Relaxed crystal structures

Ti3AlN (Cmcm), relaxed in LDA:
{"group": "Cmcm", "cell": {"a": 3.019, "b": 10.56, "c": 8.293}, "sites": [["Ti", "4c", 0, 0.0355, 0.25], ["Ti", "8f", 0, 0.3752, 0.0354], ["Al", "4c", 0, 0.7486, 0.25], ["N", "4a", 0, 0, 0]]}

ScTi2PN (Cmcm), relaxed in r2SCAN:
{"group": "Cmcm", "cell": {"a": 3.246, "b": 10.188, "c": 8.183}, "sites": [["Sc", "4c", 0, 0.0604, 0.25], ["Ti", "8f", 0, 0.3696, 0.0522], ["P", "4c", 0, 0.7584, 0.25], ["N", "4a", 0, 0, 0]]}

Ti3CP (Cmcm), relaxed in r2SCAN:
{"group": "Cmcm", "cell": {"a": 3.226, "b": 10.109, "c": 7.995}, "sites": [["Ti", "4c", 0, 0.0609, 0.25], ["Ti", "8f", 0, 0.3674, 0.0551], ["P", "4c", 0, 0.7469, 0.25], ["C", "4a", 0, 0, 0]]}
